Relaxed structures: amorphous SiO2/HfO2 with an oxide layer of 75% Sc and 25% Dy

Each slab has the added oxide between SiO2 below and HfO2 above. Learned potentials melted, quenched and relaxed it. DFT then relaxed only its middle, for up to 12 steps.

A slab (Dy2Hf24O108Sc6Si24), relaxed in r2SCAN:
164
Lattice="10.5 0 0 0 10.5 0 0 0 29" pbc="T T F"
O 2.17 0.05 5.323
O 4.675 0.869 5.349
O 9.89 1.242 5.283
O 7.197 1.579 5.526
O 4.207 8.718 5.685
O 5.341 3.475 5.804
Si 0.76 0.581 5.976
Si 3.661 10.243 5.953
Si 5.706 1.906 6.068
O 4.379 6.017 6.063
O 2.787 3.875 6.165
Si 8.631 1.666 6.276
Si 4.265 4.461 6.518
Si 4.683 7.5 6.675
O 0.191 9.733 6.683
O 0.354 4.46 6.833
O 1.183 1.843 6.901
O 8.65 3.185 6.865
O 6.298 7.531 6.937
Si 1.56 3.396 7.112
O 8.454 5.859 7.24
O 8.646 0.603 7.518
Si 9.352 4.511 7.469
O 3.704 10.429 7.578
O 5.608 1.663 7.685
Si 7.62 7.162 7.824
O 8.622 8.437 7.821
Si 9.533 9.768 7.825
O 3.813 7.754 8.031
O 4.452 4.374 8.142
Si 4.726 0.668 8.608
O 2.054 3.38 8.658
O 9.582 4.357 9.065
O 5.248 9.756 9.247
O 10.381 9.815 9.222
Si 3.373 4.168 9.341
O 7.257 6.744 9.333
Si 3.988 8.643 9.362
O 2.515 9.139 9.835
O 3.869 1.287 9.852
O 7.306 3.467 10.142
O 4.588 3.553 10.33
O 2.831 5.296 10.319
Si 1.094 9.843 10.329
Si 8.81 4.004 10.438
O 4.657 7.65 10.438
O 1.467 0.915 10.572
Si 7.922 6.84 10.785
Si 5.977 3.087 11
O 8.895 8.004 11.121
Si 2.894 1.336 11.201
O 8.622 5.421 11.29
O 6.091 1.501 11.36
O 9.64 3.033 11.416
Si 5.394 7.863 11.841
O 0.658 9.259 11.762
O 6.692 6.861 11.858
O 2.792 2.771 12.031
O 5.737 9.412 12.121
O 5.82 3.956 12.349
Dy 3.636 4.946 12.257
O 8.074 0.066 12.438
Si 6.515 0.316 12.398
O 3.256 0.452 12.551
Sc 9.402 9.149 12.64
O 4.407 7.151 12.872
Si 9.736 3.007 13.048
O 10.195 1.508 13.506
O 0.509 3.949 13.507
Sc 8.071 5.775 13.546
O 8.372 3.651 13.646
O 2.087 6.094 13.599
O 6.01 0.925 13.884
Sc 2.88 1.889 13.913
O 7.849 7.687 14.206
Sc 6.064 3.521 14.293
Si 0.839 5.329 14.315
O 10.034 6.291 14.331
Dy 3.092 8.035 14.294
O 6.295 5.495 14.4
O 3.904 3.672 14.549
O 10.146 9.527 14.644
Si 10.361 0.628 14.884
O 5.223 9.004 14.935
Si 5.463 0.085 15.224
O 1.439 0.993 15.312
O 3.982 0.782 15.416
O 4.15 6.604 15.509
Hf 6.186 7.17 15.562
O 1.377 4.916 15.801
Sc 9.184 7.636 15.778
O 9.351 1.198 15.971
O 6.854 3.37 16.052
Hf 3.294 4.948 16.229
O 8.016 6.015 16.214
O 2.406 8.74 16.336
O 6.502 0.449 16.416
O 7.452 8.46 16.68
Hf 2.581 0.193 16.851
Hf 7.859 1.925 17.015
O 10.336 7.147 17.543
O 3.849 3.64 17.555
Hf 7.229 4.827 17.622
O 5.768 6.385 17.586
O 8.979 3.456 17.697
O 4.696 9.728 17.682
O 0.867 9.983 17.903
O 2.933 6.303 17.96
Hf 1.633 7.928 18.059
Hf 6.824 9.476 18.186
O 8.173 0.5 18.514
O 6.51 3.026 18.451
O 3.02 1.131 18.58
Hf 4.732 3.03 19.202
Hf 4.503 6.779 19.194
O 8.408 8.566 19.225
O 8.121 5.372 19.293
Hf 9.894 10.187 19.318
Sc 9.853 3.425 19.439
Hf 9.458 6.788 19.401
O 3.043 8.381 19.465
Hf 4.038 10.179 19.492
O 5.653 8.515 19.748
O 0.098 1.508 19.829
O 5.167 4.961 19.825
O 0.29 5.105 19.831
O 5.407 1.2 19.879
O 0.407 8.362 19.852
O 4.354 3.198 21.493
O 9.605 3.191 21.489
O 4.347 6.707 21.497
O 9.598 6.701 21.49
O 4.345 10.204 21.494
O 9.595 10.202 21.488
O 1.632 3.199 21.682
O 6.881 3.2 21.681
O 1.625 6.701 21.689
O 6.873 6.702 21.691
O 1.623 10.202 21.688
O 6.872 10.2 21.69
Hf 0.51 1.451 21.974
Hf 5.76 1.451 21.977
Hf 0.516 4.947 21.973
Hf 5.765 4.948 21.978
Hf 0.51 8.452 21.975
Hf 5.758 8.453 21.983
Hf 3.097 3.199 23.076
Hf 8.349 3.196 23.073
Hf 3.096 6.701 23.079
Hf 8.348 6.699 23.075
Hf 3.093 10.202 23.079
Hf 8.346 10.2 23.075
O 9.639 1.446 23.448
O 9.643 4.946 23.441
O 4.392 4.95 23.447
O 9.639 8.451 23.445
O 1.946 1.454 23.503
O 4.388 1.452 23.451
O 7.198 1.452 23.503
O 1.952 4.948 23.502
O 7.204 4.947 23.503
O 1.946 8.452 23.502
O 4.387 8.456 23.455
O 7.199 8.45 23.505

A slab (Dy2Hf24O108Sc6Si24), relaxed in r2SCAN:
164
Lattice="10.5 0 0 0 10.5 0 0 0 29" pbc="T T F"
O 2.688 8.373 5.255
O 5.634 8.903 5.295
O 8.114 7.74 5.352
O 8.917 5.226 5.587
O 0.233 7.231 5.576
O 9.83 2.774 5.8
O 2.514 5.866 5.925
O 7.098 3.295 6.003
Si 9.237 6.753 6.015
Si 4.132 8.754 5.957
O 1.936 1.716 6.075
Si 1.753 7.309 6.102
Si 7.04 8.724 6.099
O 4.945 4.82 6.245
O 4.581 2.198 6.265
Si 8.638 3.799 6.3
O 7.721 10.191 6.318
Si 0.407 1.832 6.627
O 3.812 10.216 6.565
O 10.269 0.332 6.671
Si 5.612 3.394 6.669
Si 3.354 1.25 6.776
Si 3.883 5.871 6.82
O 4.424 7.41 6.845
Si 8.854 0.055 7.431
O 9.16 6.843 7.638
O 6.888 8.104 7.62
O 1.863 7.658 7.722
O 8.757 3.938 7.927
O 0.353 2.418 8.165
O 3.043 1.366 8.345
O 8.46 1.379 8.281
O 5.71 3.415 8.273
O 3.432 5.638 8.375
Si 8.254 7.881 8.492
O 9.001 9.326 8.475
Si 9.342 2.672 8.758
Si 2.546 6.866 9
Si 5.374 3.619 9.839
O 3.593 7.884 9.78
Si 3.101 1.804 9.88
O 7.885 7.107 9.858
O 3.769 3.303 10.059
O 1.403 6.534 10.076
O 6.015 5.055 10.2
O 9.598 2.805 10.345
O 4.262 0.76 10.389
O 1.616 1.69 10.56
Si 6.876 6.278 10.841
O 6.09 2.569 10.872
O 6.916 0.156 11.127
Si 5.561 1.086 11.319
Si 0.152 1.952 11.284
O 5.752 7.323 11.299
Si 4.209 7.756 11.291
O 9.787 0.502 11.498
Si 1.65 6.423 11.696
O 3.244 6.649 11.99
Si 8.263 10.387 12.006
O 1.216 4.975 12.111
O 7.72 5.771 12.139
O 8.783 8.873 12.144
O 4.253 9.069 12.196
O 0.801 7.554 12.538
Sc 0.459 9.519 12.748
O 4.872 0.988 12.793
O 0.369 2.456 12.763
O 2.202 10.392 12.942
Si 3.797 10.267 13.186
Sc 8.848 7.169 13.274
O 7.922 0.451 13.471
Sc 1.226 3.925 13.699
O 7.711 3.009 14.044
Sc 6.963 4.844 13.995
O 10.002 5.833 14.443
O 7.38 6.907 14.47
O 10.23 8.973 14.539
O 3.112 3.422 14.59
Si 7.852 1.539 14.675
O 4.142 10.017 14.747
O 5.18 5.29 14.923
O 2.498 5.911 14.923
Sc 0.924 7.119 15.175
Si 3.674 4.838 15.272
O 9.141 1.269 15.637
O 0.644 3.51 15.592
O 1.466 0.814 15.724
O 6.636 1.211 15.751
O 7.651 4.845 15.922
Hf 9.631 4.629 16.188
Hf 10.43 10.246 16.193
Hf 2.31 2.43 16.344
Hf 6.716 6.6 16.435
Hf 5.145 10.438 16.371
O 1.165 8.551 16.549
O 6.217 8.635 16.552
O 3.511 4.408 16.864
O 0.392 5.978 17.012
O 4.082 1.773 17.088
O 9.267 3.39 17.691
O 8.273 7.021 17.712
O 8.913 10.057 17.73
Dy 7.714 1.828 17.84
O 3.811 9.768 17.786
O 5.591 6.095 17.977
Hf 2.018 5.273 18.102
O 2.992 7.001 18.065
O 1.798 3.159 18.228
O 0.915 0.106 18.303
O 6.254 0.16 18.346
Sc 7.32 8.828 18.299
Hf 2.062 8.854 18.278
O 6.111 2.949 18.715
Hf 4.253 3.016 18.848
Hf 9.591 6.647 19.413
Hf 4.541 6.808 19.423
O 0.516 8.25 19.418
Dy 10.328 3.322 19.529
Hf 9.916 10.075 19.513
O 0.721 5.367 19.567
O 5.84 8.381 19.602
Hf 4.735 10.132 19.564
O 3.553 4.913 19.696
O 8.948 1.403 19.822
O 3.694 1.397 19.921
O 8.703 4.997 20.006
O 8.581 8.494 19.969
O 3.326 8.588 20.012
O 4.612 3.215 21.619
O 9.863 3.207 21.621
O 4.618 6.707 21.619
O 9.866 6.71 21.618
O 4.616 10.205 21.622
O 9.866 10.207 21.621
O 2.087 3.208 21.816
O 7.337 3.209 21.815
O 2.093 6.71 21.81
O 7.342 6.71 21.818
O 2.09 10.209 21.816
O 7.34 10.207 21.812
Hf 3.203 1.459 22.105
Hf 8.454 1.459 22.105
Hf 3.205 4.96 22.103
Hf 8.454 4.959 22.104
Hf 3.209 8.46 22.105
Hf 8.458 8.459 22.106
Hf 0.617 3.207 23.205
Hf 5.866 3.209 23.202
Hf 0.624 6.708 23.2
Hf 5.871 6.708 23.205
Hf 0.621 10.206 23.204
Hf 5.874 10.207 23.203
O 1.766 1.457 23.632
O 4.577 1.464 23.574
O 7.017 1.457 23.628
O 9.826 1.459 23.578
O 1.767 4.959 23.626
O 4.574 4.962 23.579
O 7.016 4.957 23.629
O 9.826 4.962 23.575
O 1.773 8.457 23.628
O 4.582 8.458 23.579
O 7.023 8.46 23.63
O 9.832 8.46 23.578

A slab (Dy2Hf24O108Sc6Si24), relaxed in r2SCAN:
164
Lattice="10.5 0 0 0 10.5 0 0 0 29" pbc="T T F"
O 8.064 9.692 5.468
O 6.904 7.275 5.709
O 8.141 2.042 5.909
O 1.685 6.778 5.979
O 9.667 7.594 5.984
O 1.143 9.414 5.973
O 4.306 6.373 6.106
Si 8.178 8.204 6.173
O 1.596 1.596 6.287
O 2.412 4.269 6.347
Si 8.206 0.493 6.463
Si 0.683 7.931 6.507
Si 2.838 5.842 6.633
O 10.346 3.455 6.662
Si 5.647 7.048 6.762
Si 0.858 0.258 6.855
Si 1.409 3.101 6.92
O 9.749 0.4 6.977
Si 8.802 3.103 6.986
O 8.108 4.556 7.161
O 5.395 8.51 7.491
O 6.993 0.261 7.558
O 7.948 8.412 7.794
O 6.148 6.028 7.91
O 0.767 7.976 8.137
O 2.857 6.079 8.227
Si 6.639 9.309 8.226
O 8.52 2.298 8.383
O 1.36 10.481 8.378
O 1.627 2.932 8.507
Si 7.375 5.182 8.478
O 8.562 6.023 9.237
Si 0.899 9.18 9.228
O 6.852 3.969 9.412
O 9.845 9.723 9.607
Si 8.13 2.963 9.826
Si 2.395 5.844 9.756
O 7.011 9.391 9.824
O 0.757 5.843 9.944
Si 2.288 2.93 9.994
O 9.514 3.789 10.017
O 2.936 4.396 10.237
Si 9.709 5.365 10.21
O 3.419 1.802 10.389
Si 8.555 9.388 10.502
O 3.223 6.997 10.573
O 1.511 8.852 10.622
O 3.869 9.761 10.989
O 1.097 2.703 11.064
O 8.941 7.951 11.126
O 7.846 2.107 11.161
Si 2.926 8.438 11.252
Si 3.526 0.732 11.622
O 9.29 5.55 11.761
O 8.295 10.282 11.846
O 2.089 0.761 12.425
Si 9.273 7.027 12.41
Si 1.01 1.99 12.499
Si 8.348 1.438 12.632
O 4.612 1.114 12.795
O 10.026 1.427 12.84
O 2.711 8.334 12.81
O 0.131 7.161 13.22
Sc 7.002 9.168 13.315
O 7.998 7.312 13.378
O 8.242 2.901 13.627
O 5.066 9.002 13.577
O 1.289 3.051 13.707
O 7.512 0.598 13.857
O 3.8 6.565 14.055
Si 3.744 8.255 14.094
Si 4.512 1.711 14.311
O 4.624 3.316 14.279
Sc 9.958 3.021 14.806
Dy 1.141 6.934 15.012
O 3.079 1.445 15.062
O 6.371 5.767 15.059
O 2.516 8.762 15.137
Dy 6.852 3.534 15.233
Sc 2.672 3.585 15.331
Si 4.854 6.263 15.28
O 7.274 8.852 15.29
Sc 8.067 7.055 15.399
O 5.558 1.332 15.534
O 1.011 4.729 15.749
Sc 1.893 0.021 15.832
O 0.375 1.394 15.792
O 8.863 4.646 15.766
O 9.924 8.005 15.78
Sc 7.282 0.23 15.887
O 4.732 7.802 15.86
O 4.086 5.053 16.047
O 8.357 2.022 16.343
O 3.159 3.082 17.416
Hf 9.977 5.035 17.433
O 3.357 10.239 17.404
O 8.575 6.724 17.493
O 0.724 10.043 17.546
O 8.616 10.058 17.47
Hf 9.86 1.274 17.593
O 5.847 3.204 17.568
O 0.706 6.714 17.552
O 5.94 10.219 17.599
Hf 4.56 1.418 17.837
O 0.178 3.156 17.8
O 5.855 6.548 17.767
Hf 9.834 8.369 17.814
O 3.394 6.662 17.853
Hf 4.575 8.352 17.88
Hf 4.465 4.896 18.056
O 8.335 4.664 18.828
O 8.305 1.471 19.115
Hf 1.783 3.131 19.112
Hf 7.278 6.554 19.11
Hf 7.261 10.103 19.148
Hf 7.139 3.105 19.174
Hf 1.921 6.657 19.191
Hf 1.999 10.175 19.164
O 3.098 1.432 19.298
O 8.349 8.368 19.337
O 3.033 4.763 19.435
O 3.118 8.516 19.359
O 0.551 1.311 19.525
O 0.546 4.98 19.534
O 5.829 8.434 19.548
O 5.745 1.405 19.551
O 0.567 8.382 19.568
O 5.854 4.838 19.65
O 1.692 3.14 21.244
O 1.696 6.636 21.244
O 6.947 6.63 21.249
O 1.692 10.133 21.243
O 6.947 3.137 21.252
O 6.941 10.14 21.251
O 4.417 3.136 21.437
O 9.668 3.14 21.448
O 4.42 6.636 21.445
O 9.668 6.64 21.441
O 4.416 10.139 21.446
O 9.662 10.136 21.435
Hf 0.277 1.386 21.724
Hf 5.532 1.389 21.735
Hf 0.283 4.891 21.729
Hf 5.534 4.886 21.732
Hf 0.281 8.39 21.726
Hf 5.53 8.388 21.732
Hf 2.944 3.136 22.828
Hf 8.195 3.137 22.839
Hf 2.944 6.635 22.831
Hf 8.197 6.637 22.834
Hf 2.941 10.136 22.83
Hf 8.195 10.136 22.832
O 1.645 1.386 23.196
O 6.898 1.391 23.211
O 1.646 4.892 23.206
O 6.899 4.886 23.21
O 1.649 8.388 23.201
O 6.901 8.386 23.202
O 4.086 1.391 23.256
O 9.34 1.382 23.252
O 4.088 4.882 23.251
O 9.342 4.892 23.257
O 4.09 8.386 23.256
O 9.343 8.389 23.253

A slab (Dy2Hf24O108Sc6Si24), relaxed in r2SCAN:
164
Lattice="10.5 0 0 0 10.5 0 0 0 29" pbc="T T F"
O 3.106 8.949 5.34
O 0.48 10.253 5.369
O 5.95 8.423 5.492
O 4.925 0.256 5.821
O 8.492 9.428 5.928
Si 4.584 9.181 6.018
O 8.967 1.576 6.07
Si 1.683 9.349 6.063
Si 9.61 0.079 6.248
O 7.892 6.78 6.166
Si 7.364 8.308 6.336
O 0.907 7.991 6.457
O 6.48 2.259 6.584
O 8.209 4.13 6.76
O 10.202 5.732 6.879
Si 5.309 1.259 7.025
Si 8.014 2.541 6.992
Si 8.597 5.654 7.11
O 3.987 2.076 7.393
O 2.145 10.183 7.375
Si 0.682 6.831 7.535
O 4.511 8.769 7.612
O 10.131 0.107 7.805
O 2.105 6.207 7.907
O 7.072 8.589 7.919
O 5.833 0.377 8.288
Si 1.116 0.447 8.368
O 1.533 2.036 8.353
O 8.243 2.182 8.564
Si 3.064 2.583 8.591
Si 5.747 9.278 8.558
O 3.358 4.165 8.659
O 8.265 6.064 8.66
O 0.012 7.313 8.94
Si 2.675 5.5 9.226
Si 9.122 6.906 9.772
O 3.738 1.955 9.943
O 1.011 10.411 9.867
O 9.851 3.711 9.987
O 5.562 8.642 9.993
Si 8.675 2.6 10.055
O 3.471 6.612 10.123
O 1.601 4.848 10.293
O 7.851 7.717 10.513
O 6.22 5.732 10.598
O 9.289 1.264 10.814
O 7.496 3.411 10.832
Si 6.244 7.391 10.788
Si 0.656 3.743 10.942
Si 0.356 0.812 11.047
O 1.167 2.21 11.019
O 9.814 6.343 11.15
Si 3.949 1.561 11.508
Si 6.888 4.676 11.642
O 3.333 0.075 11.669
Si 3.57 7.046 11.733
O 5.551 1.473 11.95
O 5.17 7.475 12.049
O 2.518 8.236 12.156
O 0.714 10.385 12.332
O 3.251 2.568 12.518
O 0.254 3.972 12.506
O 7.838 5.588 12.618
O 3.237 5.766 12.596
Si 9.125 6.61 12.604
Si 2.27 9.791 12.583
O 5.888 3.945 12.738
O 8.916 8.133 12.994
Si 6.231 2.309 13.179
O 7.807 2.19 13.418
Dy 3.766 4.146 13.75
O 10.054 6.018 13.874
Si 0.273 4.522 13.991
O 2.456 10.085 14.152
O 5.414 2.137 14.59
O 1.705 4.507 14.725
Sc 8.921 8.937 14.769
Sc 8.9 1.817 15.032
O 9.774 3.897 15.126
O 7.768 10.478 15.178
O 4.075 5.633 15.41
O 7.905 7.338 15.466
O 0.411 1.622 15.797
O 0.286 9.322 15.773
Hf 1.874 0.191 15.928
Dy 5.939 6.295 16.025
Sc 6.103 0.911 16.113
Hf 9.09 5.759 16.056
Sc 2.291 5.942 16.148
O 7.347 4.746 16.159
O 0.396 6.649 16.316
O 3.926 10.179 16.427
O 7.833 2.116 16.607
Sc 0.661 3.054 17.25
O 2.422 1.98 17.492
O 2.498 7.46 17.5
Hf 0.363 8.297 17.586
O 5.528 2.285 17.73
O 2.174 4.693 17.746
O 5.667 7.635 17.731
O 9.348 4.469 17.792
O 8.903 7.107 17.793
Hf 7.25 3.582 17.909
O 5.532 4.899 17.911
O 1.841 9.857 17.893
O 6.045 10.149 17.874
Hf 3.944 8.913 17.978
O 9.22 9.679 18.04
Sc 3.866 3.406 18.278
Hf 7.468 8.642 18.387
O 0.232 1.93 18.864
Hf 2.083 0.855 19.338
O 7.565 1.971 19.315
O 0.484 7.223 19.33
Hf 9.236 0.678 19.446
Hf 5.711 0.982 19.408
Hf 9.287 5.833 19.428
Hf 2.183 6.057 19.42
Hf 5.56 6.192 19.486
O 3.879 7.293 19.595
O 3.867 2.004 19.687
O 3.927 10.028 19.668
O 7.476 4.699 19.759
O 7.323 7.257 19.766
O 3.875 4.748 19.895
O 0.482 4.786 19.949
O 7.434 9.981 19.94
O 0.459 10.161 20.002
O 2.179 0.657 21.535
O 5.68 0.657 21.539
O 9.18 0.658 21.538
O 2.181 5.909 21.544
O 5.68 5.905 21.542
O 9.184 5.909 21.541
O 2.184 3.382 21.734
O 5.683 3.378 21.735
O 9.183 3.382 21.739
O 2.183 8.63 21.737
O 5.684 8.628 21.733
O 9.182 8.63 21.735
Hf 0.433 4.497 22.026
Hf 3.933 4.496 22.024
Hf 7.433 4.494 22.023
Hf 0.432 9.745 22.02
Hf 3.934 9.743 22.019
Hf 7.434 9.745 22.022
Hf 2.183 1.907 23.121
Hf 5.682 1.906 23.125
Hf 9.183 1.907 23.125
Hf 2.182 7.159 23.129
Hf 5.682 7.158 23.125
Hf 9.182 7.158 23.126
O 0.432 0.612 23.492
O 3.932 0.611 23.489
O 7.433 0.611 23.496
O 0.435 3.052 23.548
O 3.932 3.053 23.549
O 0.431 5.863 23.5
O 3.934 5.862 23.497
O 7.433 5.862 23.495
O 0.432 8.306 23.548
O 3.934 8.304 23.549
O 7.431 8.303 23.55
O 7.431 3.052 23.55

A slab (Dy2Hf24O108Sc6Si24), relaxed in r2SCAN:
164
Lattice="10.5 0 0 0 10.5 0 0 0 29" pbc="T T F"
O 5.563 3.87 5.294
O 8.309 4.967 5.308
O 2.836 3.386 5.528
O 0.028 6.51 5.568
O 0.514 9.245 5.684
O 0.252 3.848 5.792
O 1.137 1.319 5.986
Si 7.028 4.199 5.996
Si 9.777 5.136 6.03
O 6.629 0.207 6.189
O 9.182 0.542 6.207
O 7.637 2.713 6.204
Si 4.324 3.213 6.17
O 4.456 1.588 6.299
Si 1.472 2.885 6.265
O 4.326 9.26 6.348
Si 0.607 7.782 6.398
Si 0.201 0.11 6.519
Si 5.103 0.162 6.74
Si 7.81 1.194 6.704
O 2.194 7.564 6.716
O 6.644 5.121 7.291
Si 3.623 8.075 7.287
O 4.559 6.758 7.5
O 4.365 4.037 7.593
O 9.522 5.233 7.617
O 10.154 7.907 7.721
O 1.792 2.909 7.856
Si 5.218 5.362 8.059
O 0.399 10.289 8.14
O 5.194 0.178 8.348
O 7.838 1.337 8.306
O 3.38 8.829 8.712
Si 10.381 8.952 8.953
Si 9.42 4.737 9.133
O 8.011 3.911 9.188
Si 1.562 3.263 9.415
Si 4.794 9.462 9.352
Si 7.573 2.406 9.496
O 10.498 3.581 9.541
O 6.176 8.569 9.499
O 8.86 9.18 9.595
O 2.451 4.595 9.679
O 5.062 5.416 9.66
O 5.986 2.439 9.855
O 9.559 5.964 10.096
O 0.911 8.668 10.15
Si 7.523 8.724 10.448
O 1.92 2.119 10.544
Si 3.748 5.013 10.536
O 4.488 9.938 10.867
O 8.337 2.136 10.963
Si 5.498 2.877 11.348
O 4.135 3.696 11.398
O 7.095 10.099 11.433
O 3.354 6.245 11.478
O 7.781 7.581 11.495
Si 0.968 9.076 11.728
Si 1.628 1.51 12.042
O 6.635 3.875 11.961
O 1.887 10.388 11.999
Si 5.548 10.408 11.987
Dy 9.579 6.508 12.12
O 5.371 1.498 12.191
Si 8.093 3.25 12.246
O 9.969 9.305 12.252
Sc 8.954 0.528 12.453
O 0.067 1.796 12.459
O 1.393 7.689 12.467
O 9.23 4.285 12.66
O 1.19 5.151 12.715
Si 2.308 6.331 12.715
O 2.315 2.221 13.346
O 7.946 2.166 13.414
O 5.32 9.633 13.4
Sc 0.489 3.533 13.729
O 3.069 6.399 14.094
O 8.831 6.875 14.157
O 8.596 0.014 14.316
Sc 8.24 8.662 14.785
O 5.187 1.257 14.901
Si 5.13 10.128 14.968
Sc 7.271 1.392 15.102
Dy 2.972 1.659 15.517
O 0.581 2.546 15.587
O 0.482 5.137 15.593
O 3.748 9.762 15.702
O 6.546 9.763 15.723
Sc 2.657 5.656 15.819
Sc 9.466 6.487 15.92
O 10.164 8.426 15.949
O 3.288 3.722 16.083
O 7.545 2.98 16.17
O 7.727 7.611 16.458
O 3.598 7.09 16.791
Hf 0.263 3.696 17.146
O 4.283 1.666 17.515
O 1.834 10.378 17.504
O 8.916 5.196 17.566
O 8.703 10.43 17.576
Hf 3.398 8.811 17.657
Hf 0.043 9.289 17.654
O 1.875 5.03 17.793
Hf 7.199 8.937 17.817
Hf 7.351 3.728 17.902
O 5.411 4.584 17.943
O 5.28 9.585 18.031
Hf 3.569 3.525 18.132
O 1.622 2.577 18.157
O 1.438 7.973 18.344
O 9.299 2.755 18.384
O 9.255 8.094 18.693
O 6.834 2.105 18.982
O 6.83 7.347 19.033
Hf 5.17 0.848 19.183
Hf 1.996 0.984 19.291
Hf 8.663 1.056 19.266
Hf 5.297 6.128 19.32
Hf 1.972 6.314 19.314
Hf 8.769 6.298 19.329
O 3.791 7.438 19.329
O 0.067 0.11 19.611
O 3.46 10.132 19.71
O 7.121 10.202 19.741
O 3.645 2.216 19.779
O 3.545 4.926 19.786
O 7.203 4.947 19.789
O 0.086 5.447 19.779
O 1.818 0.922 21.407
O 5.323 0.92 21.407
O 8.821 0.924 21.408
O 1.827 6.173 21.421
O 5.326 6.172 21.421
O 8.829 6.177 21.427
O 1.822 3.646 21.612
O 5.325 3.645 21.609
O 8.824 3.649 21.616
O 1.826 8.893 21.604
O 5.325 8.891 21.605
O 8.825 8.895 21.613
Hf 0.075 4.763 21.908
Hf 3.574 4.761 21.901
Hf 7.074 4.763 21.906
Hf 0.076 10.011 21.889
Hf 3.575 10.009 21.887
Hf 7.074 10.008 21.891
Hf 1.821 2.171 22.995
Hf 5.323 2.171 22.994
Hf 8.821 2.171 22.997
Hf 1.828 7.426 23.003
Hf 5.325 7.424 23.003
Hf 8.828 7.428 23.009
O 0.07 0.876 23.364
O 3.573 0.878 23.359
O 7.071 0.876 23.364
O 0.072 3.317 23.43
O 3.572 3.318 23.425
O 7.071 3.318 23.428
O 0.083 6.13 23.384
O 3.578 6.129 23.376
O 7.075 6.129 23.381
O 0.079 8.574 23.423
O 3.576 8.574 23.423
O 7.074 8.572 23.425

A slab (Dy2Hf24O108Sc6Si24), relaxed in r2SCAN:
164
Lattice="10.5 0 0 0 10.5 0 0 0 29" pbc="T T F"
O 8.124 0.929 5.29
O 7.974 6.078 5.434
O 9.106 3.44 5.491
O 7.489 8.835 5.507
O 5.513 0.102 5.603
O 0.269 1.223 5.562
Si 9.298 1.867 5.928
Si 7.098 10.354 5.952
O 2.879 0.58 6.102
O 4.642 2.486 6.195
Si 8.251 4.642 6.213
O 5.643 7.14 6.227
Si 7.268 7.373 6.188
O 6.774 4.021 6.412
O 4.247 4.987 6.449
O 1.047 9.253 6.367
Si 1.318 0.357 6.483
Si 4.408 0.924 6.487
O 2.831 7.26 6.546
Si 5.257 3.793 6.881
Si 4.265 6.544 6.87
Si 1.547 7.996 7.273
O 9.171 1.807 7.548
O 7.22 0.104 7.564
O 9.016 5.047 7.602
O 0.276 7.023 7.556
O 8.074 7.434 7.621
O 1.049 0.831 8.02
O 4.71 0.629 8.077
Si 9.333 6.546 8.176
O 5.75 8.758 8.38
O 5.366 3.629 8.494
O 4.401 6.579 8.492
Si 6.03 10.327 8.617
Si 10.263 1.562 8.701
O 2.059 8.61 8.681
O 2.837 3.448 9.054
O 0.22 2.968 9.3
Si 5.23 7.632 9.387
O 9.688 0.527 9.8
Si 4.388 3.55 9.781
O 9.35 6.684 9.757
Si 1.562 3.276 10.12
Si 2.366 8.225 10.193
O 6.15 10.49 10.207
O 1.575 6.849 10.322
O 4.023 8.249 10.383
O 6.378 7.518 10.505
O 5.078 2.372 10.707
O 4.254 4.827 10.817
O 1.132 4.473 11.096
O 1.825 2.033 11.17
Si 9.015 0.528 11.252
O 7.825 1.63 11.256
Sc 8.311 7.014 11.29
O 1.954 9.194 11.419
O 7.551 5.253 11.536
Si 1.183 5.987 11.637
Si 6.245 1.736 11.675
Sc 5.517 9.189 11.68
O 8.543 9.546 11.761
O 10.164 0.938 12.355
Si 3.897 5.222 12.376
O 2.555 6.116 12.498
O 10.448 6.52 12.525
Si 1.168 1.519 12.557
O 5.814 0.494 12.651
O 6.457 3.05 12.81
Si 7.596 4.291 12.799
O 4.94 6.323 12.971
Si 2.39 9.338 12.992
O 9.019 3.697 13.118
O 6.708 8.113 13.056
O 3.986 9.107 13.245
O 2.128 0.421 13.273
O 3.858 3.933 13.298
Sc 8.247 9.332 13.738
O 1.188 2.53 13.819
Si 6.194 6.729 13.854
O 7.071 5.328 14.042
O 1.385 8.57 13.975
O 8.88 7.597 14.316
Sc 5.046 3.029 14.538
Sc 10.244 3.754 14.597
O 1.265 5.179 14.706
Hf 0.432 6.998 14.742
O 4.212 1.273 14.845
Sc 5.171 10.082 14.758
O 7.23 0.017 15.001
O 6.198 7.23 15.386
Hf 2.316 1.886 15.488
O 9.248 2.353 15.706
O 9.427 5.278 15.81
O 3.669 3.47 16.045
O 6.409 2.983 16.103
Hf 8.108 6.735 16.107
O 2.061 7.048 16.118
Hf 7.715 1.495 16.41
O 1.829 0.349 16.48
O 1.11 3.266 16.465
Hf 2.281 5.019 16.503
O 9.763 7.925 16.548
O 4.734 9.525 16.615
Dy 2.468 8.889 17.142
Dy 9.695 3.909 17.641
O 7.423 5.138 17.65
Hf 5.694 3.942 17.829
O 4.08 5.278 17.783
O 7.53 7.767 17.835
O 7.524 10.323 17.752
O 0.849 5.374 17.897
O 8.516 2.19 18.221
Hf 5.784 8.967 18.305
Hf 9.352 8.925 18.386
O 3.829 8.158 18.671
O 0.842 8.352 18.681
O 5.95 2.299 18.774
Hf 7.553 6.262 19.449
Hf 7.443 1.04 19.502
Hf 4.165 6.371 19.506
Hf 0.526 6.466 19.515
O 5.947 7.466 19.703
O 9.174 7.518 19.721
O 5.82 4.951 19.793
O 9.368 5.025 19.761
O 5.924 10.199 19.845
O 9.123 10.301 19.854
O 2.336 5.628 19.993
O 0.564 0.991 21.581
O 4.064 0.998 21.578
O 7.564 0.998 21.58
O 0.567 6.241 21.585
O 4.064 6.249 21.582
O 7.563 6.25 21.585
O 0.566 3.715 21.775
O 4.065 3.723 21.778
O 7.568 3.724 21.773
O 0.564 8.965 21.766
O 4.065 8.972 21.78
O 7.563 8.972 21.778
Hf 2.314 4.836 22.067
Hf 5.816 4.841 22.063
Hf 9.318 4.838 22.067
Hf 2.313 10.085 22.059
Hf 5.814 10.088 22.065
Hf 9.315 10.087 22.06
Hf 0.564 2.247 23.166
Hf 4.063 2.25 23.163
Hf 7.565 2.254 23.162
Hf 0.565 7.502 23.164
Hf 4.064 7.5 23.169
Hf 7.564 7.504 23.169
O 2.313 0.955 23.531
O 5.811 0.96 23.534
O 9.313 0.957 23.533
O 2.317 6.208 23.539
O 5.812 6.209 23.537
O 9.315 6.21 23.538
O 2.312 3.397 23.596
O 5.817 3.401 23.588
O 9.315 3.399 23.593
O 2.309 8.65 23.59
O 5.815 8.652 23.597
O 9.318 8.652 23.589
